Relaxed point defects in GaIn3N4 (Pmn21)

Each is one defect in a periodic cell, named by the atoms that it adds and removes. Nearby atoms may have rearranged, and its site needn't be the most stable one. Unless it was free, the lattice is the bulk crystal's, which may come from another functional.

One interstitial Ga atom (Ga9In24N32, charge +2, atomic moments summing to 0.8 μB), loosely relaxed in r2SCAN:
65
Lattice="6.9047 5.981 -5.5854 6.9047 -5.981 -5.5854 -6.9047 5.981 -5.5854" pbc="T T T"
N 6.958 4.973 -14.797
In 5.194 4.036 -14.023
In 8.645 3.954 -13.969
N 3.453 1.001 -12.029
N 10.358 1 -12.048
N 3.453 7.082 -12.046
N 6.946 0.806 -11.85
N 1.581 4.066 -11.852
N 5.325 4.065 -11.851
N 8.531 4.021 -11.814
N 1.617 10.028 -11.817
In 1.648 1.953 -11.36
In 5.258 1.952 -11.36
In 3.453 5.104 -11.373
In 8.64 1.964 -11.197
Ga 6.93 4.965 -11.205
In 1.702 7.97 -11.202
Ga 0.042 10.953 -11.14
Ga 3.453 3.057 -9.731
N -0.054 4.965 -9.253
N 6.959 4.966 -9.253
N 6.852 -1.008 -9.212
N 3.453 -0.89 -9.019
N 10.357 -0.813 -8.993
N -1.825 1.945 -9.032
N 8.73 1.944 -9.032
N 1.916 2.009 -9.021
N 4.99 2.008 -9.02
N 3.453 4.976 -9.013
N -1.838 7.936 -8.99
N 1.85 7.871 -9.042
In 5.165 -2.026 -8.384
In 8.616 -1.945 -8.438
In -0.001 0.96 -8.397
In 6.907 0.959 -8.397
Ga 10.358 1.045 -8.407
In -1.769 4.008 -8.396
In 8.674 4.008 -8.396
In -0.005 6.943 -8.436
Ga 3.453 6.961 -8.402
Ga 3.453 0.862 -8.275
In 1.532 4.115 -8.2
In 5.374 4.115 -8.2
N 3.453 1.007 -6.382
N 6.865 -5.174 -6.265
N 5.28 -1.96 -6.229
N 0.016 0.843 -6.242
N 6.89 0.843 -6.242
N -1.616 4.046 -6.232
N 1.602 4.04 -6.104
N 5.305 4.04 -6.105
In 5.171 -4.017 -5.611
In 3.453 -0.989 -5.59
Ga 6.88 -1.016 -5.619
In -1.7 1.989 -5.616
In 1.723 1.952 -5.564
In 5.183 1.952 -5.564
In -3.452 5.018 -5.601
Ga -0.04 4.971 -5.555
In 3.453 5.043 -5.561
N -1.849 1.89 -3.456
N 3.453 -0.825 -3.446
N 1.839 1.955 -3.405
In 0.006 0.962 -2.851
Ga 3.453 1.012 -2.809

One interstitial In atom (Ga8In25N32, charge +3), loosely relaxed in r2SCAN:
65
Lattice="6.9047 5.981 -5.5854 6.9047 -5.981 -5.5854 -6.9047 5.981 -5.5854" pbc="T T T"
N 6.952 4.952 -14.821
In 5.157 4.001 -13.943
In 8.642 3.848 -13.826
N 10.355 1.046 -12.015
N 3.468 7.103 -12.014
N 3.359 0.986 -11.923
N 1.623 4.313 -11.937
N 6.887 0.822 -11.813
N 5.285 4.036 -11.784
N 8.526 4.006 -11.72
N 1.637 10.107 -11.736
In 1.701 2.368 -11.401
In 5.174 1.96 -11.174
In 3.495 5.131 -11.195
In 1.714 7.977 -11.161
In 8.612 1.933 -11.13
Ga 6.91 4.928 -11.125
In 1.737 -0.002 -10.262
N 6.863 -1.01 -9.258
N 0.039 4.94 -9.268
N 6.903 4.938 -9.177
N 3.399 -0.84 -9.088
N -1.866 1.928 -9.055
N 1.8 1.872 -9.085
N 10.403 -0.802 -9.034
N 5.067 1.928 -9.018
N 8.721 1.938 -8.971
N 3.442 5.137 -9.038
N -1.849 7.916 -8.952
N 1.831 7.868 -9.009
In 8.645 -1.896 -8.508
In -1.68 3.974 -8.509
In 5.177 -1.978 -8.377
In 6.891 0.957 -8.374
Ga 10.343 1.039 -8.373
In 1.741 4.003 -8.39
In 5.141 3.987 -8.449
In 8.636 3.999 -8.37
In -0.005 6.898 -8.386
Ga 3.448 6.973 -8.369
In -0.146 0.992 -8.252
Ga 3.523 1.046 -8.304
Ga -3.471 6.998 -8.343
N 3.426 0.995 -6.396
N -1.391 3.898 -6.346
N 5.154 3.958 -6.28
N 6.972 -5.168 -6.155
N 5.292 -1.92 -6.216
N 0.018 0.794 -6.153
N 6.876 0.919 -6.214
N 1.657 4.011 -6.227
In -3.105 4.853 -5.835
Ga 6.67 4.822 -5.69
In 5.184 -4.008 -5.617
Ga 6.877 -0.917 -5.614
In 1.72 1.964 -5.55
Ga 0.071 4.963 -5.611
In 3.43 5.061 -5.608
In 3.443 -0.971 -5.545
In -1.686 1.924 -5.523
In 5.134 1.937 -5.538
N 3.466 -0.839 -3.361
N -1.83 1.931 -3.371
N 1.831 1.963 -3.365
In 0.011 0.933 -2.789

N in place of one Ga atom (Ga7In24N33, charge +2), loosely relaxed in r2SCAN:
64
Lattice="6.9047 5.981 -5.5854 6.9047 -5.981 -5.5854 -6.9047 5.981 -5.5854" pbc="T T T"
N 6.902 4.947 -14.787
In 5.161 4.004 -13.966
In 8.643 4.004 -13.967
N 3.396 1.095 -11.984
N 10.408 1.095 -11.985
N 3.466 7.034 -12.019
N 6.901 0.845 -11.884
N 5.249 4.05 -11.786
N 8.556 4.05 -11.786
N 1.602 9.959 -11.784
N 1.262 4.247 -11.674
In 1.637 2.004 -11.158
In 5.189 1.972 -11.174
In 8.614 1.972 -11.175
Ga 6.903 4.982 -11.159
In 3.44 5.094 -11.153
In 1.731 7.89 -11.153
Ga -0.001 10.915 -11.155
N -0.002 4.962 -9.628
N 6.901 -1.028 -9.287
N 6.902 4.944 -9.214
N 3.469 -0.838 -8.993
N 10.334 -0.839 -8.994
N 5.094 1.918 -8.978
N 8.709 1.917 -8.979
N -1.83 1.951 -9.014
N 1.823 1.952 -9.013
N 3.467 5.171 -8.999
N -1.847 7.909 -9.002
N 1.839 7.909 -9.003
In -1.739 4.027 -8.48
In 1.734 4.028 -8.477
In -0.003 6.937 -8.465
In 5.219 -1.925 -8.366
In 8.583 -1.924 -8.367
In -0.003 0.941 -8.359
In 6.901 0.89 -8.374
Ga 3.445 1.026 -8.385
Ga 10.358 1.025 -8.385
In 5.179 3.995 -8.376
In 8.624 3.994 -8.377
Ga 3.473 7.028 -8.358
N 3.433 1.053 -6.433
N -1.612 4.091 -6.307
N 1.607 4.091 -6.305
N 6.903 -5.178 -6.237
N -0.003 0.86 -6.191
N 5.299 3.978 -6.198
N 5.633 -1.738 -6.09
N 6.902 0.43 -6.088
In 5.262 -3.979 -5.574
N 6.905 -1.001 -5.586
In 3.462 -0.887 -5.567
In 5.166 1.911 -5.566
In -1.713 2.034 -5.595
In 1.707 2.033 -5.595
In -3.466 5.043 -5.603
Ga -0.003 4.992 -5.641
In 3.46 5.043 -5.605
N 3.431 -0.81 -3.412
N -1.828 1.995 -3.396
N 1.821 1.995 -3.395
In -0.004 0.945 -2.821
Ga 3.424 1.047 -2.771

N in place of one Ga atom (Ga7In24N33, charge -2), loosely relaxed in r2SCAN:
64
Lattice="6.9047 5.981 -5.5854 6.9047 -5.981 -5.5854 -6.9047 5.981 -5.5854" pbc="T T T"
N 6.908 4.983 -14.786
In 5.151 4.078 -13.938
In 8.669 4.08 -13.931
Ga 3.41 7.032 -13.916
N 3.471 0.993 -11.997
N 10.329 0.968 -11.999
N 3.282 7.108 -11.961
N 1.969 3.859 -11.917
N 5.302 4.141 -11.778
N 8.484 4.148 -11.776
N 1.623 10.101 -11.776
N 6.907 0.902 -11.63
In 5.122 2.076 -11.223
In 8.698 2.082 -11.233
In 3.431 5.103 -11.156
Ga -0.001 10.997 -11.153
In 1.747 1.963 -11.138
Ga 6.894 5.02 -11.133
In 1.464 8.022 -11.108
N 6.901 -1.137 -9.278
N 6.9 4.974 -9.182
N 3.468 -0.766 -9.017
N 10.343 -0.772 -9.01
N -1.856 1.945 -8.951
N 1.855 1.95 -8.955
N 5.071 1.992 -9.02
N 8.744 1.994 -9.028
N -0.001 5.044 -8.96
N 3.461 5.167 -8.998
N -1.854 7.983 -8.93
N 1.855 7.985 -8.93
In 6.909 0.933 -8.806
In 5.135 -2.008 -8.395
In 8.671 -2.008 -8.402
In 0.001 0.981 -8.368
In -1.719 4.047 -8.409
In 1.716 4.049 -8.402
Ga 3.493 1.054 -8.331
In 5.169 4.046 -8.34
In 8.633 4.045 -8.345
Ga -3.452 7.015 -8.349
In 0.002 6.994 -8.286
Ga 3.452 7.012 -8.349
N 6.914 -0.052 -6.667
N 4.827 -2.179 -6.355
N 3.612 1.131 -6.376
N 6.905 -5.104 -6.195
N -0.008 0.885 -6.202
N -1.64 4.024 -6.214
N 1.628 4.016 -6.207
N 5.28 4.117 -6.186
N 6.939 -1.002 -6.032
Ga -0.005 4.928 -5.653
In 5.149 -4.036 -5.55
In 3.459 -0.873 -5.565
In -1.782 1.976 -5.604
In 1.768 1.97 -5.602
In -3.432 5.031 -5.58
In 3.424 5.017 -5.575
In 5.435 2.037 -5.523
N -1.84 1.902 -3.454
N 3.438 -0.81 -3.407
N 1.837 1.903 -3.449
In -0.003 0.982 -2.783

N in place of one Ga atom (Ga7In24N33, charge -4), loosely relaxed in r2SCAN:
64
Lattice="6.9047 5.981 -5.5854 6.9047 -5.981 -5.5854 -6.9047 5.981 -5.5854" pbc="T T T"
N 6.949 4.981 -14.811
In 8.731 4.049 -13.938
In 5.2 4.075 -13.945
N 3.498 1.027 -12.01
N 3.368 7.123 -12.025
N 1.974 3.911 -11.93
N 5.299 4.131 -11.788
N 8.412 4.164 -11.802
N 1.628 10.11 -11.84
N 6.948 0.936 -11.731
In 8.74 2.087 -11.278
In 1.778 2.014 -11.158
In 5.201 2.051 -11.192
Ga 6.87 5.04 -11.156
In 3.458 5.12 -11.187
In 1.475 7.978 -11.24
Ga 0.026 11.008 -11.173
N 6.917 -1.005 -9.222
N 6.92 5.004 -9.202
N 3.462 -0.728 -9.064
N 8.854 2.043 -9.131
N 10.396 -0.768 -9.017
N -1.79 1.977 -9.007
N 1.875 1.98 -8.979
N 5.104 2.001 -9.033
N 3.49 5.183 -9.032
N -1.84 7.995 -8.954
N 1.901 7.98 -9.021
N 0.037 5.031 -8.801
In 5.159 -1.954 -8.447
In 8.674 -1.944 -8.398
In 0.04 0.986 -8.404
In 7.009 1.025 -8.356
Ga 3.516 1.083 -8.377
Ga 10.369 1.086 -8.398
In 5.191 4.047 -8.378
In -1.712 4.055 -8.36
In 1.778 4.058 -8.36
In 8.67 4.052 -8.412
Ga -3.431 7.047 -8.361
Ga 3.489 7.029 -8.376
In 0.043 7.031 -8.347
N 4.307 -2.414 -6.614
N 3.427 6.86 -6.452
N 3.582 1.143 -6.409
N 6.92 -5.07 -6.203
N -0.001 0.902 -6.233
N 1.629 4.03 -6.164
N -1.624 4.073 -6.174
N 5.321 4.104 -6.22
N 6.215 -0.539 -6.06
In 5.119 -4.029 -5.61
In 3.398 -0.866 -5.606
In -1.751 2.013 -5.616
In 1.761 1.988 -5.594
Ga 0.018 5.023 -5.605
In 3.459 4.978 -5.565
In -3.452 5.056 -5.604
N 6.672 -1.421 -5.512
In 5.427 2.012 -5.545
N -1.796 1.919 -3.484
N 3.483 -0.77 -3.446
N 1.854 1.942 -3.446
In 0.021 1.002 -2.794

N in place of one Ga atom (Ga7In24N33, charge +1, atomic moments summing to 0.7 μB), loosely relaxed in r2SCAN:
64
Lattice="6.9047 5.981 -5.5854 6.9047 -5.981 -5.5854 -6.9047 5.981 -5.5854" pbc="T T T"
N 6.902 4.949 -14.791
In 5.16 4.007 -13.965
In 8.643 4.006 -13.966
N 3.4 1.091 -11.988
N 10.404 1.09 -11.988
N 3.46 7.028 -12.016
N 6.902 0.84 -11.881
N 5.262 4.05 -11.789
N 8.543 4.05 -11.789
N 1.602 9.967 -11.786
N 1.262 4.247 -11.667
In 1.647 2.015 -11.162
In 5.188 1.975 -11.177
In 8.616 1.975 -11.177
N -0.001 4.982 -11.162
Ga 6.903 4.981 -11.158
In 3.429 5.071 -11.163
In 1.719 7.892 -11.159
Ga -0.002 10.921 -11.156
N -0.002 4.966 -9.619
N 6.901 -1.03 -9.278
N 6.902 4.949 -9.211
N 3.469 -0.835 -8.999
N 10.334 -0.836 -9
N -1.831 1.948 -9.012
N 1.824 1.949 -9.012
N 5.091 1.919 -8.983
N 8.711 1.918 -8.983
N 3.467 5.173 -9.004
N -1.848 7.912 -9.005
N 1.842 7.911 -9.006
In -1.742 4.027 -8.478
In 1.736 4.027 -8.477
In -0.003 6.942 -8.463
In 5.213 -1.928 -8.351
In 8.589 -1.927 -8.352
In -0.004 0.943 -8.361
In 6.901 0.893 -8.363
Ga 3.446 1.025 -8.382
Ga 10.357 1.024 -8.382
In 5.177 3.997 -8.377
In 8.627 3.996 -8.377
Ga 3.473 7.027 -8.359
N 3.439 1.048 -6.43
N -1.61 4.087 -6.306
N 1.605 4.087 -6.304
N 6.902 -5.169 -6.232
N -0.002 0.858 -6.194
N 5.299 3.986 -6.2
N 5.632 -1.737 -6.083
N 6.902 0.431 -6.084
In 5.251 -3.967 -5.577
In 3.47 -0.909 -5.578
In 5.18 1.912 -5.572
In -1.717 2.027 -5.597
In 1.711 2.027 -5.596
In -3.465 5.044 -5.606
Ga -0.003 4.987 -5.635
In 3.459 5.044 -5.607
N 3.431 -0.807 -3.418
N -1.828 1.992 -3.401
N 1.821 1.993 -3.4
In -0.004 0.95 -2.815
Ga 3.425 1.047 -2.773

N in place of one Ga atom (Ga7In24N33, charge -1, atomic moments summing to 0.7 μB), loosely relaxed in r2SCAN:
64
Lattice="6.9047 5.981 -5.5854 6.9047 -5.981 -5.5854 -6.9047 5.981 -5.5854" pbc="T T T"
N 6.901 4.957 -14.788
In 5.169 4.007 -13.954
In 8.634 4.008 -13.954
Ga 3.453 7.007 -13.956
N 3.377 1.101 -11.986
N 10.428 1.1 -11.985
N 3.425 7.011 -12.003
N 1.216 4.264 -11.885
N 6.903 0.882 -11.755
N 5.252 4.077 -11.78
N 8.551 4.076 -11.78
N 1.585 9.958 -11.787
In 5.156 2.003 -11.177
In 8.649 2.003 -11.176
In 1.643 2.09 -11.15
In 3.348 5.036 -11.159
Ga 6.901 4.987 -11.152
In 1.656 7.86 -11.153
Ga -0.003 10.93 -11.151
N 6.9 -1.034 -9.293
N 6.902 4.95 -9.203
N -0.003 4.947 -9.058
N 3.436 -0.819 -9.01
N 10.367 -0.819 -9.01
N 5.062 1.942 -9
N 8.74 1.941 -8.999
N -1.841 1.959 -8.992
N 1.834 1.959 -8.992
N 3.453 5.163 -8.991
N -1.842 7.919 -8.99
N 1.836 7.92 -8.991
In 8.622 -1.95 -8.475
In 5.18 -1.95 -8.471
In 6.901 0.928 -8.496
In -0.004 0.963 -8.378
Ga 3.446 1.027 -8.371
In 5.162 4.005 -8.378
In 8.64 4.004 -8.377
In -0.003 6.9 -8.357
Ga -3.468 7.014 -8.358
Ga 3.462 7.014 -8.357
In -1.717 4.036 -8.346
In 1.71 4.036 -8.344
N 3.476 1.031 -6.418
N 5.683 -1.716 -6.295
N 6.902 0.391 -6.326
N 6.902 -5.144 -6.2
N -0.002 0.855 -6.207
N 5.315 3.977 -6.202
N -1.661 4.059 -6.163
N 1.655 4.06 -6.161
N 6.902 -1.002 -6.104
In 5.257 -3.89 -5.564
In 3.548 -0.943 -5.573
In 5.243 1.878 -5.567
In -1.74 1.979 -5.586
In 1.735 1.979 -5.588
Ga -0.004 4.979 -5.637
In -3.507 5.057 -5.596
In 3.503 5.056 -5.596
N 3.444 -0.818 -3.406
N -1.831 1.945 -3.41
N 1.824 1.944 -3.412
In -0.003 0.95 -2.784

N in place of one Ga atom (Ga7In24N33, charge -3, atomic moments summing to 0.7 μB), loosely relaxed in r2SCAN:
64
Lattice="6.9047 5.981 -5.5854 6.9047 -5.981 -5.5854 -6.9047 5.981 -5.5854" pbc="T T T"
N 6.952 4.979 -14.808
In 5.201 4.071 -13.95
In 8.735 4.054 -13.932
N 3.502 1.034 -12.017
N 3.372 7.116 -12.023
N 1.957 3.925 -11.922
N 5.297 4.125 -11.792
N 8.41 4.154 -11.796
N 1.632 10.111 -11.834
N 6.945 0.932 -11.721
In 8.736 2.084 -11.268
In 1.776 2.019 -11.165
In 5.199 2.052 -11.189
Ga 6.868 5.036 -11.159
In 3.458 5.117 -11.184
In 1.508 7.988 -11.232
Ga 0.029 11.012 -11.17
N 6.918 -0.998 -9.208
N 6.92 5.002 -9.203
N 3.464 -0.727 -9.067
N 8.833 2.031 -9.105
N 10.396 -0.774 -9.018
N -1.796 1.977 -9.01
N 1.875 1.982 -8.982
N 5.108 2.002 -9.021
N 3.487 5.181 -9.026
N -1.818 7.987 -8.977
N 1.888 7.982 -9.02
N 0.036 5.028 -8.838
In 5.156 -1.953 -8.444
In 8.677 -1.948 -8.392
In 0.038 0.985 -8.407
In 6.993 1.03 -8.395
Ga 3.509 1.079 -8.374
Ga 10.374 1.077 -8.394
In -1.707 4.051 -8.358
In 1.773 4.057 -8.36
In 5.191 4.057 -8.373
In 8.668 4.057 -8.405
Ga -3.42 7.044 -8.371
Ga 3.485 7.031 -8.376
In 0.047 7.017 -8.331
N 4.314 -2.408 -6.61
N 3.576 1.138 -6.407
N 3.42 6.865 -6.449
N 6.921 -5.07 -6.203
N -0.002 0.9 -6.234
N 1.624 4.03 -6.162
N -1.618 4.072 -6.171
N 5.322 4.105 -6.215
N 6.217 -0.522 -6.073
In 5.122 -4.027 -5.616
In 3.395 -0.869 -5.603
In -1.75 2.011 -5.614
In 1.758 1.986 -5.596
In 5.416 2.015 -5.57
Ga 0.019 5.021 -5.598
In 3.456 4.981 -5.568
In -3.447 5.062 -5.607
N 6.675 -1.401 -5.52
N -1.795 1.921 -3.481
N 3.485 -0.779 -3.442
N 1.86 1.942 -3.445
In 0.023 1 -2.795

N in place of one In atom (Ga8In23N33, charge +2), loosely relaxed in r2SCAN:
64
Lattice="6.9047 5.981 -5.5854 6.9047 -5.981 -5.5854 -6.9047 5.981 -5.5854" pbc="T T T"
N 7.094 5.477 -14.498
In 8.751 3.958 -13.923
In 5.189 4.194 -13.924
N 10.351 1.046 -12.04
N 3.398 1.075 -11.967
N 3.402 6.97 -12.013
N 6.875 0.842 -11.776
N 8.575 4.016 -11.789
N 5.277 4.073 -11.786
N 1.61 10.068 -11.75
N 1.608 3.988 -11.728
In 5.156 1.997 -11.176
Ga 6.939 4.861 -11.244
In 1.687 7.968 -11.19
In 1.624 1.919 -11.116
In 8.621 1.943 -11.143
In 3.421 5.018 -11.127
N 6.89 4.987 -9.298
N 6.906 -1.036 -9.19
N -0.032 4.956 -9.217
N 3.499 -0.874 -9.01
N 10.331 -0.809 -9.019
N -2.008 2.01 -8.97
N 4.96 1.971 -8.994
N 8.621 1.97 -8.973
N 3.383 5.065 -8.961
N 1.793 7.924 -9.018
N -1.823 8.06 -8.941
N 1.472 1.507 -8.756
In 5.21 -2.067 -8.4
In 8.639 -1.978 -8.354
In 6.829 0.947 -8.371
Ga 10.28 1.058 -8.394
In -1.775 4.001 -8.405
In 5.176 4.032 -8.355
In 8.629 4.048 -8.393
In -0.04 6.942 -8.358
Ga 3.427 6.971 -8.4
Ga -3.474 7.077 -8.356
Ga 3.521 0.899 -8.282
In 1.615 3.992 -8.323
N 0.602 0.591 -8.185
N 0.275 0.692 -6.86
N 3.498 1.031 -6.374
N 6.842 -5.089 -6.27
N 5.287 -1.962 -6.233
N 6.881 0.833 -6.203
N 1.611 4.043 -6.194
N -1.597 4.058 -6.225
N 5.343 4.094 -6.123
In -1.765 1.987 -5.793
Ga 6.883 -1.024 -5.584
In 1.754 1.987 -5.641
Ga -0.007 4.976 -5.55
In -3.427 5.053 -5.6
In 3.452 5.062 -5.598
Ga 6.947 5.093 -5.633
In 5.143 -4.003 -5.472
In 3.497 -0.959 -5.538
In 5.214 2.014 -5.522
N -1.856 1.873 -3.578
N 1.795 1.954 -3.476
N 3.437 -0.75 -3.386
In -0.033 0.973 -2.843

N in place of one In atom (Ga8In23N33, charge -2), loosely relaxed in r2SCAN:
64
Lattice="6.9047 5.981 -5.5854 6.9047 -5.981 -5.5854 -6.9047 5.981 -5.5854" pbc="T T T"
N 6.787 6.061 -14.971
In 5.41 3.976 -13.968
In 8.339 4.126 -13.969
Ga 3.471 6.885 -13.964
N 3.47 0.992 -12.019
N 10.331 1.006 -12.011
N 3.441 7.017 -12.026
N 6.908 0.812 -11.784
N 5.265 4.013 -11.755
N 8.516 4.045 -11.764
N 1.608 4.05 -11.825
N 1.54 10.063 -11.697
In 1.719 1.961 -11.174
In 8.623 1.981 -11.184
Ga 0.008 4.952 -11.17
In 3.443 5.012 -11.169
In 5.171 1.946 -11.141
Ga 6.887 4.895 -11.07
In 1.713 7.966 -11.116
N 6.915 -1.1 -9.209
N -1.775 1.771 -9.165
N 2.194 2.121 -9.156
N 0.002 4.909 -9.217
N 6.905 4.761 -9.116
N 3.334 -0.873 -8.986
N 10.451 -0.937 -8.97
N 5.181 1.843 -8.975
N 8.818 1.879 -9.005
N 3.467 5.189 -9.009
N -1.817 7.838 -9.007
N 1.813 7.933 -8.972
N -0.533 1.101 -8.753
In 8.683 -2.055 -8.387
In 5.105 -1.957 -8.388
In 6.983 0.886 -8.372
Ga 3.479 1.002 -8.405
In -1.69 3.902 -8.405
In 5.112 3.926 -8.387
In 1.758 3.98 -8.404
Ga -3.418 6.949 -8.374
In 0.01 6.901 -8.373
Ga 3.433 7.021 -8.38
In 8.652 3.937 -8.31
N 3.488 1.014 -6.442
N 5.273 -1.918 -6.21
N 6.928 0.828 -6.203
N -1.632 4.024 -6.233
N 1.62 4.043 -6.223
N 5.261 4.049 -6.201
In 5.218 -4.025 -5.786
In 1.729 1.954 -5.682
Ga 6.809 5.147 -5.728
In 3.429 -0.952 -5.573
In -1.73 1.962 -5.598
In 5.202 1.968 -5.571
Ga 0.001 4.937 -5.579
In -3.474 5.025 -5.565
In 3.441 5.024 -5.555
N -0.004 0.812 -5.54
N 1.951 1.92 -3.472
N 3.474 -0.928 -3.391
N -1.898 1.988 -3.4
In 0.027 0.923 -3.129
N 0.039 0.928 -0.906

N in place of one In atom (Ga8In23N33, charge +3, atomic moments summing to 0.7 μB), loosely relaxed in r2SCAN:
64
Lattice="6.9047 5.981 -5.5854 6.9047 -5.981 -5.5854 -6.9047 5.981 -5.5854" pbc="T T T"
N 7.072 5.483 -14.513
In 8.752 3.966 -13.931
In 5.188 4.157 -13.925
N 10.332 1.037 -12.036
N 3.406 1.068 -11.973
N 3.427 6.975 -12.002
N 6.875 0.835 -11.775
N 8.573 4.025 -11.798
N 5.277 4.066 -11.792
N 1.612 3.985 -11.73
N 1.612 10.069 -11.741
In 5.162 1.994 -11.175
In 8.607 1.952 -11.154
Ga 6.931 4.863 -11.249
In 1.69 7.971 -11.188
Ga 0.044 11.068 -11.181
In 1.643 1.918 -11.108
In 3.428 5.005 -11.127
N 6.893 4.991 -9.301
N 6.917 -1.035 -9.187
N -0.014 4.947 -9.218
N -2.161 2.087 -9.085
N 3.494 -0.863 -9.022
N 10.337 -0.825 -9.015
N 4.976 1.979 -8.992
N 8.652 1.982 -8.977
N 3.391 5.067 -8.96
N 1.798 7.929 -9.02
N -1.814 8.036 -8.947
N 1.456 1.521 -8.764
In 5.207 -2.037 -8.399
In 8.64 -2.001 -8.351
In 6.834 0.945 -8.373
Ga 10.222 0.992 -8.354
In -1.746 4.067 -8.365
In 8.616 4.06 -8.375
In -0.021 6.94 -8.356
Ga 3.416 6.965 -8.396
Ga -3.464 7.068 -8.358
Ga 3.527 0.908 -8.285
In 1.637 3.98 -8.32
In 5.185 4.04 -8.343
N 0.569 0.61 -8.2
N 0.239 0.704 -6.869
N 3.495 1.035 -6.38
N 6.861 -5.095 -6.257
N 5.284 -1.944 -6.229
N 6.892 0.831 -6.208
N -1.585 4.037 -6.212
N 1.614 4.035 -6.194
N 5.346 4.098 -6.11
In -1.774 1.991 -5.694
In 5.152 -4.001 -5.611
Ga 6.895 -1.024 -5.586
In 1.749 1.981 -5.644
In 3.446 5.048 -5.596
In -3.424 5.051 -5.605
In 3.487 -0.95 -5.548
In 5.217 2.01 -5.53
Ga 0.012 4.973 -5.547
N -1.85 1.879 -3.521
N 1.807 1.936 -3.481
N 3.445 -0.776 -3.386
In -0.009 0.966 -2.828

N in place of one In atom (Ga8In23N33, charge +1, atomic moments summing to 0.7 μB), loosely relaxed in r2SCAN:
64
Lattice="6.9047 5.981 -5.5854 6.9047 -5.981 -5.5854 -6.9047 5.981 -5.5854" pbc="T T T"
N 7.097 5.438 -14.503
In 8.728 3.982 -13.936
In 5.199 4.227 -13.935
N 10.355 1.047 -12.048
N 3.396 1.075 -11.958
N 3.397 6.973 -12.018
N 6.878 0.837 -11.772
N 8.587 4.013 -11.788
N 5.288 4.085 -11.79
N 1.613 3.991 -11.728
N 1.599 10.083 -11.738
Ga 6.959 4.904 -11.261
In 5.162 2.009 -11.18
In 1.7 7.976 -11.191
In 1.624 1.923 -11.075
In 8.622 1.949 -11.147
In 3.428 5.024 -11.125
Ga 0.039 11.095 -11.132
N 6.893 4.995 -9.3
N 6.907 -1.041 -9.192
N -0.035 4.959 -9.22
N 3.511 -0.88 -9.011
N 10.318 -0.804 -9.033
N -1.999 1.999 -8.955
N 4.951 1.974 -8.996
N 8.609 1.978 -8.973
N 3.374 5.053 -8.952
N 1.801 7.927 -9.019
N -1.817 8.067 -8.928
N 1.518 1.518 -8.741
In 5.202 -2.085 -8.423
In 8.641 -1.978 -8.351
In 6.811 0.941 -8.372
Ga 10.262 1.058 -8.395
In -1.778 4.004 -8.404
In 8.622 4.059 -8.38
In -0.024 6.938 -8.356
Ga 3.432 6.97 -8.418
Ga 3.473 0.91 -8.293
In 1.602 3.928 -8.34
In 5.184 4.035 -8.347
Ga -3.474 7.082 -8.347
N 0.548 0.629 -8.19
N 0.212 0.719 -6.816
N 3.507 1.031 -6.371
N 6.844 -5.082 -6.251
N 5.296 -1.968 -6.245
N 6.883 0.839 -6.201
N -1.596 4.043 -6.228
N 1.606 4.023 -6.201
N 5.35 4.102 -6.112
In -1.686 1.927 -5.888
In 3.504 -0.961 -5.553
Ga 6.887 -1.023 -5.588
In 1.745 1.957 -5.639
In -3.415 5.04 -5.597
Ga -0.005 4.961 -5.557
In 3.438 5.054 -5.614
In 5.141 -4.002 -5.464
In 5.212 2.016 -5.516
N -1.846 1.855 -3.619
N 1.794 1.952 -3.469
N 3.437 -0.746 -3.389
In -0.034 0.973 -2.82

N in place of one In atom (Ga8In23N33, charge -1, atomic moments summing to 0.7 μB), loosely relaxed in r2SCAN:
64
Lattice="6.9047 5.981 -5.5854 6.9047 -5.981 -5.5854 -6.9047 5.981 -5.5854" pbc="T T T"
N 6.625 5.458 -14.833
In 5.119 4.018 -13.966
In 8.499 4.261 -14.011
Ga 3.463 6.893 -13.966
N 3.493 1.028 -12.027
N 10.332 1.045 -12.004
N 3.439 7.032 -12.027
N 6.918 0.836 -11.777
N 1.608 4.037 -11.811
N 5.281 4.052 -11.805
N 8.493 4.097 -11.843
N 1.577 10.063 -11.688
In 1.722 1.946 -11.163
In 5.19 1.983 -11.151
In 8.624 2.032 -11.201
Ga 0.009 4.961 -11.174
In 3.433 5.036 -11.177
Ga 6.889 4.942 -11.093
In 1.714 7.974 -11.132
N 6.887 -1.058 -9.224
N 0.012 4.939 -9.224
N -1.601 1.513 -9.109
N 2.013 2.013 -9.082
N 6.922 4.761 -9.14
N 10.285 -0.902 -9.01
N 3.435 -0.805 -9.034
N 5.165 1.927 -8.987
N 8.848 1.94 -9.026
N 3.442 5.232 -9.016
N -1.772 7.93 -9.017
N 1.761 8.068 -8.963
N -0.514 0.714 -8.627
In 8.598 -2.066 -8.381
In 5.128 -1.948 -8.359
In 6.985 0.935 -8.404
Ga 3.493 1.054 -8.412
In -1.624 3.814 -8.436
In 1.759 3.967 -8.427
In 5.123 4 -8.363
In 0.013 6.911 -8.359
Ga -3.389 6.968 -8.381
Ga 3.409 7.086 -8.37
In 8.673 3.98 -8.297
N 3.499 1.018 -6.448
N -1.612 4.021 -6.271
N 1.609 4.049 -6.251
N 5.278 -1.946 -6.173
N 6.934 0.834 -6.228
N 5.256 4.064 -6.182
In 5.259 -4.068 -5.741
In 1.736 1.967 -5.692
Ga 6.839 5.107 -5.693
In 3.438 -0.943 -5.574
In -1.734 1.979 -5.584
In 5.209 1.977 -5.605
Ga 0.001 4.946 -5.596
In -3.421 5.044 -5.61
In 3.405 5.044 -5.591
N -0.004 0.852 -5.491
N 1.969 1.919 -3.478
N 3.533 -0.933 -3.393
N -1.903 2.006 -3.391
In 0.031 0.926 -3.124
N 0.06 0.879 -0.881
